Relaxed structures from a DFT study of these cases:
- an O vacancy with added N near the interface of amorphous HfO2 on amorphous In3GaZn2O8
- an O vacancy near the interface of amorphous HfO2 on amorphous In3GaZn2O8

They can include metastable forms and reference structures, such as a clean host or a free molecule. Learned potentials proposed many of the starting structures, and made any amorphous part.

A periodic cell (Ga10Hf40In30NO159Zn20, charge +2, net moment 1 μB), relaxed in r2SCAN:
260
Lattice="11 0 0 0 11 0 0 0 26.6804" pbc="T T T"
O 5.248 3.509 0.119
In 1.723 9.308 0.15
O 4.347 5.997 0.335
O 3.001 0.382 0.391
N 4.347 0.316 0.596
Ga 0.863 4.036 0.693
O 10.479 5.351 0.849
O 3.501 8.393 0.877
In 9.562 1.981 1.119
O 0.467 7.791 1.062
Zn 4.947 2.006 1.268
O 6.893 9.641 1.256
O 7.06 5.545 1.452
O 8.934 7.493 1.723
In 9.892 9.396 1.793
O 0.536 2.656 1.946
O 1.974 5.058 1.887
Zn 7.039 7.631 1.905
O 0.867 10.223 1.941
Zn 5.876 4.195 2.118
In 4.792 9.605 2.098
In 3.679 6.583 2.169
Zn 7.242 0.375 2.261
Ga 0.766 6.435 2.342
In 1.822 1.039 2.407
O 6.529 2.309 2.404
In 8.894 5.295 2.368
O 9.215 0.294 2.452
O 3.535 2.238 2.663
O 9.113 3.227 2.834
O 5.357 7.703 2.866
O 3.16 10.468 3.214
O 2.094 7.285 3.332
Zn 3.073 3.946 3.386
O 4.692 5.064 3.383
O 10.557 5.885 3.619
O 5.832 10.806 3.569
In 1.608 9.192 3.811
O 10.377 9.11 3.934
Zn 4.317 0.941 4.003
Zn 7.625 2.477 4
In 10.991 3.524 4.052
O 0.665 1.337 4.298
O 7.96 5.666 4.293
In 9.936 0.13 4.565
O 7.341 8.181 4.644
In 5.803 6.574 4.693
In 9.297 7.393 4.674
O 1.858 4.054 4.822
O 8.016 0.733 4.952
In 6.673 9.953 5.355
O 3.499 1.41 5.613
O 7.045 3.126 5.728
O 9.798 3.699 5.697
O 3.87 6.935 5.688
Ga 8.101 4.674 5.915
O 1.875 9.252 5.856
In 1.546 1.162 6.299
In 2.623 5.319 6.296
O 4.775 9.733 6.348
O 6.353 5.56 6.392
O 10.687 0.041 6.535
O 9.879 7.945 6.569
Ga 3.409 8.469 6.604
Zn 5.497 3.586 6.926
Ga 4.268 0.412 6.994
In 7.642 1.443 7.004
Zn 0.319 9.154 7.023
O 7.516 10.354 7.211
O 5.589 1.573 7.45
O 3.846 4.276 7.544
O 8.817 5.314 7.519
O 1.001 5.575 7.5
In 10.595 3.999 7.72
O 2.721 0.276 7.941
O 0.865 2.276 7.956
Ga 9.142 7.061 7.973
O 9.106 2.336 8.102
Zn 6.364 6.066 8.216
O 2.907 8.078 8.338
In 10.317 0.578 8.591
O 6.34 4.078 8.82
O 7.534 7.578 8.761
O 0.499 9.757 8.884
Zn 1.467 6.738 9.015
In 7.037 9.69 9.11
O 10.417 7.038 9.308
Zn 2.122 1.953 9.403
Zn 5.444 1.335 9.48
In 4.322 4.461 9.611
In 2.626 9.802 9.561
O 4.99 10.395 9.584
O 7.314 1.2 9.694
O 9.062 10.037 9.745
In 8.034 3.376 9.767
O 10.067 4.252 9.83
O 5.286 6.424 9.844
O 3.987 2.441 9.898
O 2.647 5.656 10.256
Ga 10.506 8.805 10.284
O 10.451 1.208 10.538
O 1.343 8.028 10.732
O 2.318 0.464 10.77
Ga 9.809 5.92 10.806
In 7.017 7.075 11.025
In 3.761 7.224 11.073
O 1.662 2.975 11.212
O 8.012 5.268 11.172
O 6.649 9.101 11.181
In 8.545 0.574 11.261
O 9.171 7.671 11.354
In 10.614 3.042 11.61
O 3.555 9.171 11.607
Ga 5.157 10.142 11.559
O 8.501 2.697 11.775
Zn 0.771 0.387 11.878
In 3.564 1.93 11.951
O 4.065 4.087 12.079
In 2.035 4.805 12.128
O 10.805 9.7 12.101
O 5.446 0.907 12.217
O 10.874 5.255 12.206
O 5.374 6.776 12.533
In 1.332 8.347 12.811
Zn 8.06 4.221 12.902
O 8.066 10.706 13.042
In 9.128 8.807 13.125
O 10.82 1.523 13.167
Ga 4.998 5.111 13.249
O 2.565 6.597 13.232
O 2.611 1.005 13.585
O 5.21 9.876 13.677
O 6.401 4.089 13.781
O 10.702 7.513 13.914
O 1.236 3.938 13.975
O 7.71 7.683 14.048
Zn 5.865 8.063 13.956
Hf 6.364 0.437 14.199
Zn 3.382 10.368 14.328
O 9.186 4.617 14.425
Hf 10.975 5.595 14.4
Zn 9.77 0.741 14.668
Hf 1.187 2.044 14.698
O 2.228 8.78 14.699
O 4.317 5.284 14.99
O 5.177 1.933 15.081
Hf 3.134 6.964 15.325
O 8.08 0.421 15.388
O 0.469 10.96 15.374
Zn 8.282 6.683 15.533
O 4.879 7.983 15.633
O 10.427 2.446 15.665
Hf 5.809 3.884 15.746
O 1.487 5.906 15.865
O 5.86 10.784 16.179
O 2.461 2.39 16.252
O 9.99 5.946 16.29
O 3.104 10.74 16.282
O 7.472 2.783 16.36
Hf 9.232 3.859 16.43
O 6.958 5.424 16.371
Hf 1.355 9.741 16.622
Hf 4.334 1.215 16.838
O 7.63 7.929 17.012
Hf 5.81 8.932 17.145
Hf 7.779 0.903 17.298
O 2.523 7.818 17.292
O 4.689 3.405 17.357
O 10.804 8.293 17.354
O 0.125 4.101 17.623
O 9.475 10.666 17.634
Hf 0.636 6.427 17.67
Hf 1.998 3.317 17.93
O 9.246 2.061 18.22
O 8.578 4.607 18.241
O 5.934 1.268 18.337
Hf 7.038 6.004 18.328
O 5.28 7.337 18.342
Hf 9.027 8.787 18.285
O 1.274 10.659 18.45
O 4.479 9.868 18.471
O 7.222 10.012 18.482
O 3.37 1.901 18.703
O 2.203 5.179 18.745
Hf 10.475 0.541 19.191
O 0.9 2.111 19.152
Hf 3.577 8.081 19.222
Hf 5.228 3.004 19.439
Hf 10.009 3.658 19.42
O 5.949 4.83 19.4
O 8.325 7.167 19.445
O 10.645 5.856 19.502
O 1.438 7.665 19.678
O 9.947 9.459 20.001
Hf 5.909 10.69 19.974
Hf 2.494 0.65 20.057
O 6.806 2.449 20.516
Hf 1.499 5.76 20.637
O 2.723 9.653 20.612
O 9.793 1.904 20.675
O 3.606 6.644 20.731
O 4.508 0.979 20.771
O 8.722 4.487 20.786
O 5.149 8.964 20.767
O 0.643 0.151 20.967
O 0.484 3.977 20.999
Hf 9.27 6.347 21.094
Hf 0.703 9.047 21.11
O 4.285 3.638 21.213
O 7.332 10.684 21.329
O 2.316 1.833 21.77
O 0.071 6.938 21.88
Hf 0.297 2.132 21.997
Hf 7.429 3.508 21.996
O 7.979 7.62 22.018
Hf 4.325 5.427 22.252
Hf 3.92 8.983 22.32
O 6.353 5.22 22.424
O 2.229 5.557 22.543
Hf 8.282 9.53 22.527
Hf 4.181 2.05 22.665
O 1.943 8.5 22.706
O 10.278 9.405 22.742
O 8.822 5.412 23.148
O 4.439 10.718 23.122
O 6.212 2.325 23.282
O 8.898 2.666 23.253
O 4.705 7.403 23.305
O 0.32 0.787 23.63
O 0.48 3.296 23.744
O 4.046 3.942 23.743
Hf 7.243 6.638 23.771
Hf 1.298 6.858 23.779
O 7.483 8.675 24.209
O 8.607 10.934 24.223
O 3.188 1.493 24.518
Hf 9.769 4.176 24.496
Hf 10.514 10.197 24.625
Hf 7.614 1.788 24.7
O 10.914 5.837 24.907
O 5.724 5.928 25.025
O 2.754 6.259 25.04
Hf 1.242 1.908 25.084
O 0.382 8.343 25.12
O 3.042 9.143 25.076
O 6.144 0.476 25.221
Hf 4.222 10.773 25.158
O 8.065 3.592 25.535
O 8.327 6.432 25.55
Hf 4.319 7.497 25.601
Hf 3.876 4.472 25.672
O 5.525 9.082 25.759
Hf 7.357 9.948 25.905
O 0.676 0.134 26.029
O 10.633 2.903 26.153
O 2.209 3.482 26.207
Zn 6.911 4.978 26.291
Hf 10.046 7.115 26.309
O 9.348 9.258 26.325
O 8.183 0.959 26.611

A periodic cell (Ga10Hf40In30NO159Zn20, net moment 1 μB), relaxed in r2SCAN:
260
Lattice="11 0 0 0 11 0 0 0 26.6804" pbc="T T T"
O 3.022 0.171 0.338
O 4.351 5.778 0.317
In 1.703 9.29 0.279
N 4.513 0.098 0.612
Ga 0.843 4.038 0.725
O 3.46 8.244 0.712
O 10.436 5.283 0.796
Zn 4.946 1.931 1.146
In 9.531 1.969 1.097
O 0.438 7.721 1.117
O 6.988 5.335 1.411
Zn 6.882 7.439 1.396
O 7.34 9.72 1.395
O 8.851 7.382 1.532
In 9.646 9.384 1.822
O 0.518 2.622 1.921
O 1.93 5.035 1.959
O 0.725 10.182 1.967
In 3.675 6.51 2.102
In 4.77 9.542 2.061
In 1.798 0.968 2.312
In 8.866 5.321 2.315
Zn 7.226 0.373 2.398
Zn 5.938 4.12 2.447
Ga 0.78 6.452 2.43
O 9.237 0.387 2.505
O 6.443 2.26 2.459
O 3.513 2.202 2.552
O 5.387 7.642 2.745
O 9.081 3.249 2.801
O 3.094 10.405 3.188
O 2.154 7.301 3.338
Zn 3.022 3.858 3.389
O 4.616 5.044 3.461
O 10.516 5.884 3.631
O 5.787 10.717 3.61
Zn 4.282 0.905 3.906
O 10.27 9.068 3.925
In 1.537 9.178 3.854
Zn 7.694 2.445 3.997
In 10.952 3.508 4.018
O 7.896 5.649 4.237
O 0.669 1.353 4.274
In 9.954 0.125 4.568
In 5.76 6.599 4.674
In 9.225 7.375 4.717
O 1.83 3.967 4.87
O 7.261 8.111 4.89
O 8.009 0.707 4.965
In 6.64 9.95 5.404
O 3.512 1.442 5.534
O 7.023 3.107 5.692
O 9.761 3.71 5.684
O 3.877 6.919 5.771
Ga 8.055 4.674 5.871
O 1.86 9.13 5.909
In 1.54 1.354 6.252
In 2.607 5.297 6.285
O 6.299 5.501 6.36
O 4.742 9.742 6.417
O 10.728 0.098 6.547
O 9.862 8.004 6.582
Ga 3.416 8.448 6.675
Ga 4.238 0.459 6.93
Zn 5.466 3.591 6.885
In 7.625 1.462 6.988
Zn 0.3 9.207 7.034
O 7.506 10.385 7.251
O 5.568 1.584 7.454
O 3.797 4.217 7.544
O 8.771 5.378 7.467
O 0.977 5.613 7.48
In 10.537 4.051 7.706
O 2.69 0.386 7.889
O 0.841 2.365 7.961
Ga 9.104 7.122 7.963
O 9.073 2.355 8.114
Zn 6.43 6.049 8.166
O 2.993 8.103 8.484
In 10.321 0.612 8.589
O 6.348 4.061 8.803
O 7.507 7.613 8.77
O 0.52 9.777 8.913
Zn 1.384 6.721 9.025
In 7.029 9.733 9.141
O 10.368 7.058 9.301
Zn 2.093 2.07 9.412
Zn 5.421 1.34 9.465
In 2.63 9.963 9.5
In 4.346 4.457 9.589
O 4.92 10.416 9.618
O 7.287 1.179 9.738
In 8.018 3.367 9.788
O 10.03 4.282 9.826
O 5.327 6.399 9.775
O 9.074 10.055 9.763
O 3.984 2.456 9.919
O 2.667 5.66 10.204
Ga 10.508 8.812 10.301
O 10.447 1.254 10.535
In 3.743 7.385 10.668
O 2.292 0.543 10.771
Ga 9.777 5.945 10.808
O 1.281 7.926 10.759
In 6.98 7.09 11.048
O 1.645 3.035 11.201
O 7.981 5.288 11.182
O 6.58 9.11 11.167
In 8.564 0.591 11.282
O 9.139 7.693 11.36
In 10.61 3.082 11.643
O 3.472 9.178 11.604
Ga 5.096 10.153 11.592
O 8.495 2.716 11.797
Zn 0.754 0.402 11.876
In 3.553 1.969 11.97
O 4.044 4.105 12.092
In 2.041 4.874 12.089
O 10.819 9.706 12.094
O 5.419 0.918 12.24
O 10.864 5.285 12.19
O 5.239 6.836 12.467
In 1.364 8.357 12.808
Zn 8.084 4.266 12.919
O 8.047 10.69 13.037
In 9.124 8.81 13.137
O 10.792 1.515 13.168
Ga 4.981 5.172 13.22
O 2.265 6.503 13.443
O 2.596 1.006 13.581
O 5.18 9.873 13.664
O 6.401 4.169 13.756
O 1.211 3.914 13.94
O 10.682 7.581 13.946
Zn 5.81 8.045 13.939
O 7.666 7.665 14.007
Hf 6.358 0.428 14.2
O 9.256 4.65 14.4
Hf 0.072 5.661 14.388
Zn 3.371 10.385 14.354
Zn 9.78 0.72 14.701
Hf 1.175 2.055 14.688
O 2.25 8.787 14.714
O 4.33 5.321 14.978
O 5.208 1.956 15.057
O 8.076 0.418 15.391
Hf 3.118 6.967 15.379
O 0.475 10.944 15.38
Zn 8.309 6.719 15.511
O 10.422 2.424 15.68
Hf 5.832 3.917 15.722
O 4.885 7.988 15.654
O 1.525 5.838 15.942
O 2.47 2.414 16.215
O 5.84 10.78 16.159
O 7.501 2.813 16.33
O 6.978 5.456 16.349
O 10.028 5.99 16.263
O 3.107 10.761 16.303
Hf 9.264 3.898 16.388
Hf 1.368 9.74 16.644
Hf 4.346 1.247 16.817
O 7.65 7.956 17.01
Hf 5.815 8.943 17.163
Hf 7.792 0.93 17.301
O 4.698 3.422 17.319
O 2.518 7.835 17.308
O 10.813 8.311 17.377
O 0.119 4.105 17.6
O 9.485 10.68 17.642
Hf 0.641 6.441 17.686
Hf 1.997 3.33 17.901
O 9.229 2.064 18.247
O 8.615 4.639 18.194
O 5.947 1.285 18.296
Hf 7.075 6.022 18.316
Hf 9.037 8.805 18.31
O 5.313 7.376 18.386
O 4.504 9.889 18.509
O 7.231 10.034 18.5
O 1.291 10.662 18.466
O 3.362 1.911 18.659
O 2.201 5.171 18.734
O 0.888 2.123 19.121
Hf 10.48 0.548 19.209
O 5.988 4.824 19.343
Hf 3.616 8.127 19.32
Hf 5.244 3.008 19.41
Hf 10.023 3.665 19.4
O 10.67 5.871 19.493
O 8.35 7.176 19.459
O 1.486 7.693 19.715
Hf 2.503 0.661 20.046
O 9.989 9.469 20.006
Hf 5.919 10.699 20.011
O 6.812 2.423 20.504
Hf 1.535 5.76 20.632
O 4.518 1.034 20.691
O 9.796 1.922 20.684
O 8.704 4.481 20.723
O 3.643 6.594 20.673
O 2.745 9.691 20.696
O 5.127 9.021 20.868
O 0.647 0.165 20.972
O 0.479 3.995 20.99
O 4.294 3.672 21.13
Hf 9.307 6.321 21.109
Hf 0.735 9.054 21.145
O 7.357 10.653 21.365
O 2.306 1.883 21.714
O 0.118 6.941 21.875
Hf 0.297 2.154 22.008
Hf 7.486 3.46 21.99
O 8.044 7.586 22.052
Hf 4.393 5.461 22.217
O 6.407 5.165 22.384
O 2.277 5.579 22.515
Hf 3.955 9.087 22.528
Hf 4.177 2.106 22.596
Hf 8.287 9.502 22.585
O 1.996 8.532 22.778
O 10.311 9.338 22.772
O 8.852 5.337 23.074
O 4.353 10.977 23.056
O 6.213 2.295 23.275
O 8.907 2.607 23.276
O 4.871 7.363 23.251
O 0.362 0.781 23.615
O 4.039 3.97 23.626
O 0.437 3.323 23.736
Hf 7.249 6.582 23.779
Hf 1.36 6.836 23.793
O 7.358 8.65 24.195
O 8.679 10.864 24.22
O 3.146 1.682 24.517
Hf 9.716 4.211 24.54
Hf 10.601 10.171 24.623
Hf 7.613 1.687 24.674
O 3.712 9.181 24.825
O 10.973 5.84 24.891
O 5.748 5.765 24.981
O 2.851 6.277 24.987
O 6.197 0.185 25.111
Hf 1.179 1.953 25.096
Hf 4.2 0.063 25.18
O 0.607 8.375 25.197
O 8.434 6.291 25.447
O 8.045 3.501 25.511
Hf 3.867 4.361 25.583
Hf 4.492 7.399 25.607
O 0.705 0.154 26.031
Hf 7.444 9.822 26.003
O 10.592 2.885 26.136
O 2.153 3.519 26.212
O 9.431 9.181 26.223
Zn 6.741 4.676 26.303
Hf 10.09 7.073 26.322
O 5.25 3.193 26.414
O 6.127 8.262 26.429
O 8.193 0.917 26.554

A periodic cell (Ga10Hf40In30NO159Zn20, charge +3, net moment 2 μB), relaxed in r2SCAN:
260
Lattice="11 0 0 0 11 0 0 0 26.6804" pbc="T T T"
In 1.73 9.286 0.22
O 4.366 5.805 0.321
N 3.032 0.359 0.35
O 4.387 0.323 0.604
Ga 0.856 4.04 0.722
O 3.55 8.375 0.744
O 10.478 5.338 0.843
In 9.573 1.927 1.096
O 0.429 7.767 1.13
Zn 4.962 2.2 1.245
O 6.795 9.957 1.264
O 7.037 5.286 1.413
Zn 6.866 7.331 1.363
O 8.815 7.449 1.617
In 9.858 9.322 1.833
O 0.552 2.628 1.944
O 1.954 5.04 1.952
O 0.848 10.177 1.984
In 3.707 6.523 2.106
In 4.877 9.542 2.129
In 1.873 0.998 2.286
In 8.908 5.314 2.33
Zn 7.241 0.418 2.414
Ga 0.795 6.449 2.417
O 9.231 0.262 2.461
O 6.482 2.304 2.51
O 3.581 2.235 2.623
Zn 6.062 4.19 2.635
O 9.129 3.216 2.796
O 5.434 7.603 2.765
O 3.208 10.421 3.158
O 2.179 7.307 3.307
Zn 3.043 3.903 3.403
O 4.637 5.067 3.503
O 10.532 5.913 3.638
O 5.833 10.761 3.685
In 1.649 9.194 3.846
O 10.373 9.057 3.949
Zn 4.324 0.923 3.974
Zn 7.779 2.446 4.04
In 10.993 3.462 4.024
O 7.896 5.618 4.224
O 0.711 1.299 4.264
In 9.991 0.091 4.56
In 5.778 6.627 4.709
In 9.257 7.371 4.702
O 1.839 3.99 4.858
O 7.31 8.126 4.861
O 8.078 0.71 4.972
In 6.685 9.949 5.438
O 3.512 1.413 5.582
O 7.041 3.101 5.704
O 9.773 3.67 5.657
O 3.877 6.926 5.76
Ga 8.072 4.668 5.875
O 1.905 9.182 5.897
In 1.557 1.26 6.278
In 2.63 5.29 6.297
O 6.332 5.514 6.364
O 4.784 9.72 6.433
O 10.74 0.059 6.539
O 9.892 7.972 6.57
Ga 3.437 8.448 6.688
Zn 5.49 3.575 6.901
Ga 4.263 0.426 6.972
In 7.653 1.458 7.008
Zn 0.33 9.172 7.026
O 7.564 10.379 7.257
O 5.596 1.565 7.447
O 3.831 4.224 7.546
O 8.82 5.351 7.451
O 0.996 5.583 7.481
In 10.567 4.016 7.697
O 2.715 0.331 7.923
O 0.865 2.321 7.953
Ga 9.143 7.089 7.961
O 9.115 2.342 8.11
Zn 6.435 6.041 8.178
O 2.988 8.074 8.467
In 10.332 0.584 8.586
O 6.37 4.057 8.8
O 7.542 7.586 8.762
O 0.528 9.755 8.901
Zn 1.416 6.697 9.027
In 7.056 9.692 9.133
O 10.407 7.036 9.3
Zn 2.12 2.026 9.406
Zn 5.453 1.321 9.467
In 2.637 9.902 9.536
In 4.362 4.445 9.598
O 4.986 10.388 9.606
O 7.322 1.192 9.712
In 8.037 3.36 9.789
O 10.049 4.266 9.819
O 5.341 6.394 9.784
O 9.089 10.039 9.758
O 4.008 2.437 9.902
O 2.678 5.64 10.226
Ga 10.52 8.792 10.289
O 10.461 1.227 10.533
In 3.76 7.344 10.733
O 2.318 0.513 10.776
Ga 9.8 5.918 10.811
O 1.324 7.95 10.755
In 6.999 7.067 11.054
O 1.671 2.998 11.206
O 8.004 5.265 11.201
O 6.657 9.105 11.196
In 8.561 0.57 11.267
O 9.165 7.666 11.34
In 10.629 3.063 11.62
O 3.529 9.172 11.591
Ga 5.15 10.135 11.581
Zn 0.755 0.37 11.838
O 8.518 2.691 11.792
In 3.593 1.945 11.948
O 4.07 4.083 12.095
In 2.058 4.83 12.11
O 10.819 9.684 12.103
O 5.467 0.907 12.226
O 10.88 5.247 12.2
O 5.248 6.822 12.467
In 1.324 8.305 12.818
Zn 8.096 4.217 12.929
In 9.114 8.771 13.112
O 8.142 10.717 13.081
O 10.818 1.505 13.162
Ga 4.998 5.159 13.223
O 2.277 6.479 13.446
O 2.66 0.976 13.578
O 5.217 9.872 13.661
O 6.42 4.166 13.776
O 10.653 7.51 13.94
Zn 5.805 8.033 13.945
O 1.229 3.859 13.96
O 7.658 7.634 13.99
Hf 6.351 0.452 14.21
O 9.316 4.465 14.421
Hf 0.066 5.59 14.406
Zn 3.409 10.317 14.354
Zn 9.717 0.639 14.55
Hf 1.252 1.961 14.64
O 2.2 8.787 14.71
O 4.343 5.337 14.984
O 5.185 1.968 15.057
O 0.434 0.033 15.413
O 8.058 0.447 15.404
Hf 3.096 6.961 15.377
Zn 8.31 6.794 15.539
O 10.319 2.459 15.58
O 4.848 8.009 15.642
Hf 5.807 3.917 15.729
O 1.502 5.832 15.954
O 2.426 2.395 16.224
O 5.814 10.795 16.157
O 9.976 5.985 16.256
O 3.078 10.758 16.282
O 7.437 2.803 16.381
O 7.074 5.398 16.352
Hf 9.143 3.957 16.488
Hf 1.342 9.748 16.647
Hf 4.317 1.245 16.821
O 7.606 7.961 17.021
Hf 5.774 8.963 17.161
Hf 7.768 0.932 17.306
O 4.647 3.435 17.313
O 2.474 7.856 17.302
O 10.773 8.321 17.371
O 0.083 4.091 17.574
Hf 0.617 6.461 17.692
O 9.454 10.688 17.665
Hf 1.981 3.346 17.898
O 9.274 2.108 18.149
O 5.917 1.29 18.298
O 8.58 4.666 18.285
Hf 7.029 6.057 18.322
Hf 9.004 8.815 18.33
O 5.269 7.382 18.37
O 4.463 9.905 18.504
O 7.196 10.037 18.494
O 1.277 10.662 18.461
O 3.341 1.917 18.658
O 2.169 5.19 18.734
O 0.882 2.133 19.12
Hf 10.476 0.556 19.199
O 5.948 4.843 19.335
Hf 3.573 8.14 19.306
Hf 5.218 3.02 19.395
Hf 10.032 3.674 19.421
O 10.652 5.863 19.499
O 8.315 7.181 19.469
O 1.449 7.698 19.711
Hf 2.487 0.667 20.046
O 9.965 9.466 20.019
Hf 5.896 10.713 20.006
O 6.789 2.44 20.491
Hf 1.513 5.766 20.639
O 4.495 1.045 20.695
O 9.774 1.921 20.652
O 3.615 6.628 20.686
O 2.719 9.689 20.699
O 8.729 4.466 20.782
O 5.109 9.027 20.858
O 0.624 0.169 20.971
O 0.479 3.986 21.001
O 4.264 3.686 21.117
Hf 9.282 6.327 21.118
Hf 0.708 9.057 21.157
O 7.339 10.675 21.349
O 2.28 1.879 21.718
O 0.097 6.942 21.882
Hf 0.27 2.141 22.005
Hf 7.452 3.458 21.989
O 8.02 7.593 22.057
Hf 4.383 5.47 22.196
O 6.395 5.181 22.372
O 2.266 5.592 22.526
Hf 3.937 9.069 22.5
Hf 4.152 2.132 22.568
Hf 8.263 9.514 22.563
O 1.979 8.533 22.791
O 10.289 9.347 22.79
O 4.326 10.964 23.05
O 8.834 5.371 23.112
O 6.186 2.288 23.282
O 8.889 2.606 23.272
O 4.853 7.368 23.274
O 0.333 0.781 23.634
O 4.013 3.983 23.609
O 0.427 3.313 23.741
Hf 7.224 6.6 23.784
Hf 1.345 6.838 23.794
O 7.297 8.686 24.163
O 8.631 10.865 24.221
O 3.119 1.69 24.48
Hf 9.711 4.205 24.516
Hf 10.55 10.193 24.634
Hf 7.594 1.704 24.688
O 10.957 5.842 24.907
O 3.69 9.19 24.858
O 5.723 5.726 24.963
O 2.834 6.298 25.019
Hf 4.18 0.077 25.096
Hf 1.169 1.958 25.101
O 6.155 0.215 25.187
O 0.562 8.385 25.211
O 8.056 3.512 25.512
O 8.405 6.346 25.48
Hf 3.864 4.386 25.556
Hf 4.51 7.402 25.59
Hf 7.409 9.81 25.989
O 0.672 0.152 26.057
O 10.615 2.925 26.173
O 2.175 3.51 26.22
O 5.249 3.163 26.346
Zn 6.729 4.662 26.298
Hf 10.072 7.072 26.314
O 9.388 9.204 26.301
O 6.208 8.138 26.383
O 8.24 0.927 26.543
